Relaxed surfaces of Mn5Al8 (I-43m)

Miller indices refer to the conventional cell with roughly a = 9.0 Å. A slab's termination, or an adsorbate's site, needn't be the most stable one. Unless it was free, the lattice is the bulk crystal's, which may come from another functional.

A (110) slab (64 Al and 40 Mn atoms), relaxed in r2SCAN:
104
Lattice="9.0381 0 0 0 12.7818 0 0 0 25.4496" pbc="T T F"
Al 2.802 1.777 7.214
Mn 8.997 2.35 7.223
Mn 4.478 4.041 7.223
Al 7.321 4.613 7.214
Al 7.321 8.168 7.214
Mn 4.478 8.741 7.223
Mn 8.997 10.432 7.223
Al 2.802 11.004 7.214
Al 4.802 0 7.332
Mn 7.452 0 7.331
Al 0.283 6.391 7.332
Mn 2.933 6.391 7.331
Al 6.317 2.212 7.526
Al 1.798 4.179 7.526
Al 1.798 8.603 7.526
Al 6.317 10.57 7.526
Al 0.926 0 7.996
Al 5.445 6.391 7.996
Al 4.274 2.318 9.412
Al 8.793 4.073 9.412
Al 8.793 8.709 9.412
Al 4.274 10.464 9.412
Mn 3.181 0 9.513
Al 8.032 1.415 9.509
Mn 1.562 2.24 9.516
Mn 6.081 4.151 9.516
Al 3.513 4.976 9.509
Mn 7.7 6.391 9.513
Al 3.513 7.806 9.509
Mn 6.081 8.631 9.516
Mn 1.562 10.542 9.516
Al 8.032 11.367 9.509
Mn 5.849 0 9.659
Mn 1.33 6.391 9.659
Al 0.954 0 10.826
Al 5.473 6.391 10.826
Al 6.18 2.211 11.371
Al 1.661 4.18 11.371
Al 1.661 8.602 11.371
Al 6.18 10.57 11.371
Al 2.867 1.793 11.694
Al 7.386 4.598 11.694
Al 7.386 8.184 11.694
Al 2.867 10.989 11.694
Mn 7.475 0 11.753
Mn 9.021 2.266 11.764
Mn 4.502 4.125 11.764
Mn 2.956 6.391 11.753
Mn 4.502 8.657 11.764
Mn 9.021 10.516 11.764
Al 4.828 0 11.998
Al 0.309 6.391 11.998
Al 0.309 0 13.452
Al 4.828 6.391 13.452
Mn 2.956 0 13.697
Mn 4.502 2.266 13.685
Mn 9.021 4.125 13.685
Mn 7.475 6.391 13.697
Mn 9.021 8.657 13.685
Mn 4.502 10.516 13.685
Al 7.386 1.793 13.755
Al 2.867 4.598 13.755
Al 2.867 8.184 13.755
Al 7.386 10.989 13.755
Al 1.661 2.211 14.079
Al 6.18 4.18 14.079
Al 6.18 8.602 14.079
Al 1.661 10.57 14.079
Al 5.473 0 14.624
Al 0.954 6.391 14.624
Mn 1.33 0 15.79
Mn 5.849 6.391 15.79
Mn 7.7 0 15.936
Al 3.513 1.415 15.941
Mn 6.081 2.24 15.933
Mn 1.562 4.151 15.933
Al 8.032 4.976 15.941
Mn 3.181 6.391 15.936
Al 8.032 7.806 15.941
Mn 1.562 8.631 15.933
Mn 6.081 10.542 15.933
Al 3.513 11.367 15.941
Al 8.793 2.318 16.037
Al 4.274 4.073 16.037
Al 4.274 8.709 16.037
Al 8.793 10.464 16.037
Al 5.445 0 17.454
Al 0.926 6.391 17.454
Al 1.798 2.212 17.924
Al 6.317 4.179 17.924
Al 6.317 8.603 17.924
Al 1.798 10.57 17.924
Al 0.283 0 18.118
Mn 2.933 0 18.118
Al 4.802 6.391 18.118
Mn 7.452 6.391 18.118
Al 7.321 1.777 18.235
Mn 4.478 2.35 18.227
Mn 8.997 4.041 18.227
Al 2.802 4.613 18.235
Al 2.802 8.168 18.235
Mn 8.997 8.741 18.227
Mn 4.478 10.432 18.227
Al 7.321 11.004 18.235

A (100) slab (64 Al and 40 Mn atoms), relaxed in r2SCAN:
104
Lattice="9.0381 0 0 0 9.0381 0 0 0 31.2162" pbc="T T F"
Mn 2.929 2.929 7.237
Mn 6.109 6.109 7.237
Mn 0 0 7.326
Al 2.957 0.242 7.289
Al 0.242 2.957 7.289
Al 8.796 6.081 7.289
Al 6.081 8.796 7.289
Al 5.484 3.554 7.715
Al 3.554 5.484 7.715
Al 7.296 1.742 8.447
Al 1.742 7.296 8.447
Mn 4.586 1.367 8.823
Mn 7.671 4.452 8.823
Mn 1.367 4.586 8.823
Mn 4.452 7.671 8.823
Al 1.735 1.735 9.172
Al 7.304 7.304 9.172
Al 3.58 3.58 9.77
Al 5.458 5.458 9.77
Mn 0 0 10.095
Mn 6.077 2.961 10.431
Mn 2.961 6.077 10.431
Al 6.24 0.301 10.476
Al 8.737 2.798 10.476
Al 0.301 6.24 10.476
Al 2.798 8.737 10.476
Al 4.212 1.679 11.623
Al 1.679 4.212 11.623
Al 7.359 4.826 11.623
Al 4.826 7.359 11.623
Mn 1.554 1.554 11.802
Mn 7.484 7.484 11.802
Mn 4.519 4.519 12.04
Al 8.061 0.977 12.363
Al 0.977 8.061 12.363
Al 6.201 2.837 13.052
Al 2.837 6.201 13.052
Mn 5.841 0.001 13.339
Mn 9.037 3.197 13.339
Mn 0.001 5.841 13.339
Mn 3.197 9.037 13.339
Al 2.834 2.834 13.624
Al 6.204 6.204 13.624
Al 0.975 0.975 14.316
Al 8.063 8.063 14.316
Mn 4.519 4.519 14.679
Mn 7.465 1.573 14.919
Mn 1.573 7.465 14.919
Al 4.806 1.688 15.035
Al 7.35 4.232 15.035
Al 1.688 4.806 15.035
Al 4.232 7.35 15.035
Al 2.831 0.287 16.181
Al 0.287 2.831 16.181
Al 8.751 6.207 16.181
Al 6.207 8.751 16.181
Mn 2.946 2.946 16.297
Mn 6.092 6.092 16.297
Mn 0 0 16.537
Al 5.494 3.544 16.9
Al 3.544 5.494 16.9
Al 7.353 1.685 17.592
Al 1.685 7.353 17.592
Mn 4.518 1.322 17.877
Mn 1.322 4.518 17.877
Mn 7.716 4.52 17.877
Mn 4.52 7.716 17.877
Al 1.682 1.682 18.164
Al 7.356 7.356 18.164
Al 3.542 3.542 18.853
Al 5.496 5.496 18.853
Mn 0 0 19.176
Mn 6.073 2.965 19.414
Mn 2.965 6.073 19.414
Al 6.198 0.307 19.593
Al 8.731 2.84 19.593
Al 0.307 6.198 19.593
Al 2.84 8.731 19.593
Al 4.218 1.721 20.741
Al 1.721 4.218 20.741
Al 7.317 4.82 20.741
Al 4.82 7.317 20.741
Mn 1.558 1.558 20.785
Mn 7.48 7.48 20.785
Mn 4.519 4.519 21.121
Al 8.099 0.939 21.446
Al 0.939 8.099 21.446
Al 6.254 2.785 22.044
Al 2.785 6.254 22.044
Mn 3.152 0.067 22.393
Mn 0.067 3.152 22.393
Mn 8.971 5.886 22.393
Mn 5.886 8.971 22.393
Al 2.777 2.777 22.769
Al 6.261 6.261 22.769
Al 0.965 0.965 23.502
Al 8.073 8.073 23.502
Al 4.761 1.562 23.927
Al 7.476 4.277 23.927
Mn 4.519 4.519 23.89
Al 1.562 4.761 23.927
Al 4.277 7.476 23.927
Mn 7.448 1.59 23.98
Mn 1.59 7.448 23.98

A (211) slab (96 Al and 60 Mn atoms, net moment 1.6 μB), relaxed in r2SCAN with the first 56 atoms held:
156
Lattice="12.7818 0 0 0 15.6544 0 0 0 25.3493" pbc="T T F"
Al 5.018 7.267 10.83
Al 7.764 7.267 10.83
Al 5.018 15.094 10.83
Al 7.764 15.094 10.83
Al 2.389 7.659 11.385
Al 10.392 7.659 11.385
Al 2.389 15.487 11.385
Al 10.392 15.487 11.385
Al 1.795 5.05 11.517
Al 10.987 5.05 11.517
Al 1.795 12.878 11.517
Al 10.987 12.878 11.517
Al 6.391 1.682 11.622
Mn 6.391 5.109 11.622
Al 6.391 9.509 11.622
Mn 6.391 12.936 11.622
Al 2.206 2.441 11.965
Al 10.575 2.441 11.965
Al 2.206 10.268 11.965
Al 10.575 10.268 11.965
Mn 0 0.764 12.703
Al 4.596 3.435 12.659
Al 8.186 3.435 12.659
Mn 0 3.515 12.749
Mn 0 8.591 12.703
Mn 0 11.343 12.749
Al 4.596 11.262 12.659
Al 8.186 11.262 12.659
Mn 4.171 0.906 12.904
Mn 8.611 0.906 12.904
Mn 4.131 5.982 12.927
Mn 8.651 5.982 12.927
Mn 4.171 8.733 12.904
Mn 8.611 8.733 12.904
Mn 4.131 13.809 12.927
Mn 8.651 13.809 12.927
Al 0 6.044 13.239
Al 6.391 7.267 13.208
Al 0 13.871 13.239
Al 6.391 15.094 13.208
Mn 2.26 4.454 14.007
Mn 10.522 4.454 14.007
Al 2.206 7.337 14.038
Al 10.575 7.337 14.038
Mn 2.26 12.282 14.007
Mn 10.522 12.282 14.007
Al 2.206 15.164 14.038
Al 10.575 15.164 14.038
Mn 6.391 1.845 14.232
Al 6.391 4.728 14.17
Mn 6.391 9.673 14.232
Al 6.391 12.555 14.17
Al 1.373 2.049 14.52
Al 11.409 2.049 14.52
Al 1.373 9.876 14.52
Al 11.409 9.876 14.52
Al 1.33 4.645 7.17
Al 11.452 4.645 7.17
Al 3.992 4.898 7.661
Al 8.79 4.898 7.661
Mn 0 10.088 7.797
Al 4.106 12.681 7.767
Al 8.675 12.681 7.767
Mn 0 2.43 7.853
Al 4.502 2.354 7.931
Al 8.279 2.354 7.931
Al 0 7.064 7.892
Al 4.394 10.109 7.901
Al 8.387 10.109 7.901
Al 0 15.304 8.119
Al 4.371 7.47 8.218
Al 8.411 7.47 8.218
Al 4.426 15.303 8.168
Al 8.356 15.303 8.168
Al 2.125 0.977 8.748
Al 10.657 0.977 8.748
Al 1.989 8.7 8.845
Al 10.793 8.7 8.845
Mn 6.391 5.897 8.898
Al 0 12.609 9.012
Mn 6.391 13.743 8.958
Mn 6.391 0.922 9.083
Mn 6.391 8.727 9.067
Mn 2.242 14.02 9.128
Mn 10.539 14.02 9.128
Mn 2.227 6.152 9.167
Mn 10.555 6.152 9.167
Mn 2.229 11.257 9.224
Mn 10.553 11.257 9.224
Mn 2.246 3.436 9.288
Mn 10.536 3.436 9.288
Al 6.391 11.214 9.422
Al 0 4.705 9.514
Al 6.391 3.368 9.559
Al 4.198 4.732 10.333
Al 8.584 4.732 10.333
Mn 4.123 1.844 10.407
Mn 8.659 1.844 10.407
Al 0 1.888 10.406
Mn 4.131 9.695 10.408
Mn 8.651 9.695 10.408
Al 0 9.909 10.439
Al 4.195 12.554 10.379
Al 8.587 12.554 10.379
Mn 0 7.112 10.535
Mn 0 14.752 10.64
Al 3.99 2.479 15.043
Al 8.792 2.479 15.043
Al 4.012 10.309 15.093
Al 8.77 10.309 15.093
Al 4.584 7.721 15.182
Al 8.197 7.721 15.182
Mn 0 15.548 15.245
Al 0 4.352 15.343
Mn 0 7.727 15.271
Al 0 12.15 15.348
Al 4.691 15.59 15.266
Al 8.091 15.59 15.266
Al 4.154 12.97 15.575
Al 8.627 12.97 15.575
Al 4.192 5.033 15.778
Al 8.59 5.033 15.778
Mn 6.391 6.223 16.181
Mn 6.391 11.121 16.426
Mn 6.391 3.37 16.549
Al 1.833 6.059 16.53
Al 10.948 6.059 16.53
Al 1.79 13.899 16.498
Al 10.992 13.899 16.498
Mn 2.215 0.749 16.562
Mn 10.567 0.749 16.562
Mn 2.203 3.495 16.59
Mn 10.578 3.495 16.59
Mn 2.239 8.592 16.601
Mn 10.543 8.592 16.601
Mn 6.391 13.857 16.578
Mn 2.269 11.375 16.651
Mn 10.513 11.375 16.651
Al 0 2.1 17.081
Al 0 9.94 17.093
Al 6.391 8.559 17.158
Al 6.391 0.684 17.359
Al 4.13 1.959 17.644
Al 8.651 1.959 17.644
Mn 4.223 7.048 17.646
Mn 8.559 7.048 17.646
Mn 4.082 14.854 17.7
Mn 8.7 14.854 17.7
Al 4.15 9.827 17.756
Al 8.631 9.827 17.756
Al 0 7.408 17.89
Al 0 15.246 17.898
Mn 0 4.688 18.001
Mn 0 12.521 18.027
Al 4.858 12.369 18.098
Al 7.923 12.369 18.098

A (111) slab (64 Al and 40 Mn atoms, net moment 4.3 μB), relaxed in r2SCAN with the first 35 atoms held:
104
Lattice="12.7818 0 0 6.3909 11.0693 0 0 0 24.513" pbc="T T F"
Mn 2.26 1.305 11.073
Mn 10.522 1.305 11.073
Al 6.391 1.617 11.136
Al 4.596 4.726 11.136
Al 8.186 4.726 11.136
Mn 6.391 8.46 11.073
Mn 12.782 4.816 11.216
Mn 10.562 8.661 11.216
Mn 15.002 8.661 11.216
Al 12.782 7.38 11.991
Mn 10.522 6.075 12.155
Mn 15.042 6.075 12.155
Mn 12.782 9.989 12.155
Al 12.782 1.585 12.358
Al 4.185 2.416 12.428
Al 8.597 2.416 12.428
Al 6.391 6.237 12.428
Al 7.764 10.277 12.358
Al 17.8 10.277 12.358
Al 10.987 3.584 12.751
Al 14.577 3.584 12.751
Mn 6.391 3.69 12.809
Al 8.597 7.723 12.751
Al 16.966 7.723 12.751
Al 10.392 10.832 12.751
Al 15.171 10.832 12.751
Mn 6.391 1.08 13.682
Mn 4.131 4.995 13.682
Mn 8.651 4.995 13.682
Al 12.782 5.307 13.745
Al 10.987 8.416 13.745
Al 14.577 8.416 13.745
Mn 2.22 1.282 13.825
Mn 10.562 1.282 13.825
Mn 6.391 8.506 13.825
Al 5.041 2.911 7.109
Al 7.74 2.911 7.109
Al 6.391 5.248 7.109
Al 10.604 6.122 7.269
Al 14.96 6.122 7.269
Al 12.782 9.895 7.269
Al 4.157 0.368 7.507
Al 8.624 0.368 7.507
Al 2.398 3.416 7.507
Al 10.384 3.416 7.507
Al 4.631 7.285 7.507
Al 8.151 7.285 7.507
Mn 12.782 7.38 7.644
Mn 12.782 4.707 8.308
Mn 10.467 8.716 8.308
Mn 15.096 8.716 8.308
Al 1.778 1.026 8.519
Al 11.004 1.026 8.519
Mn 6.391 1.161 8.539
Mn 4.201 4.954 8.539
Mn 8.581 4.954 8.539
Al 6.391 9.016 8.519
Al 6.391 3.69 9.329
Mn 4.158 2.401 9.561
Mn 8.623 2.401 9.561
Mn 6.391 6.268 9.561
Al 12.782 2.517 9.847
Al 11.411 6.588 9.755
Al 14.153 6.588 9.755
Al 12.782 8.963 9.755
Al 8.57 9.811 9.847
Al 16.993 9.811 9.847
Mn 0 0 10.105
Al 10.563 4.038 10.113
Al 15.001 4.038 10.113
Al 8.778 7.129 10.113
Al 16.785 7.129 10.113
Al 10.997 10.972 10.113
Al 14.566 10.972 10.113
Al 0 0 14.544
Mn 12.782 2.615 14.775
Mn 8.655 9.762 14.775
Mn 16.908 9.762 14.775
Al 4.982 2.876 14.982
Al 7.8 2.876 14.982
Al 6.391 5.317 14.982
Al 10.565 6.1 15.121
Al 14.998 6.1 15.121
Mn 12.782 7.38 15.106
Al 12.782 9.939 15.121
Al 4.103 0.269 15.564
Al 8.679 0.269 15.564
Al 2.285 3.419 15.564
Al 10.497 3.419 15.564
Al 4.572 7.381 15.564
Al 8.209 7.381 15.564
Mn 12.782 4.955 16.31
Mn 10.682 8.592 16.31
Mn 14.881 8.592 16.31
Al 1.582 0.913 16.45
Al 11.2 0.913 16.45
Al 6.391 9.243 16.45
Mn 6.391 1.156 16.454
Mn 4.197 4.957 16.454
Mn 8.585 4.957 16.454
Mn 3.943 2.276 17.386
Mn 8.839 2.276 17.386
Al 6.391 3.69 17.383
Mn 6.391 6.517 17.386
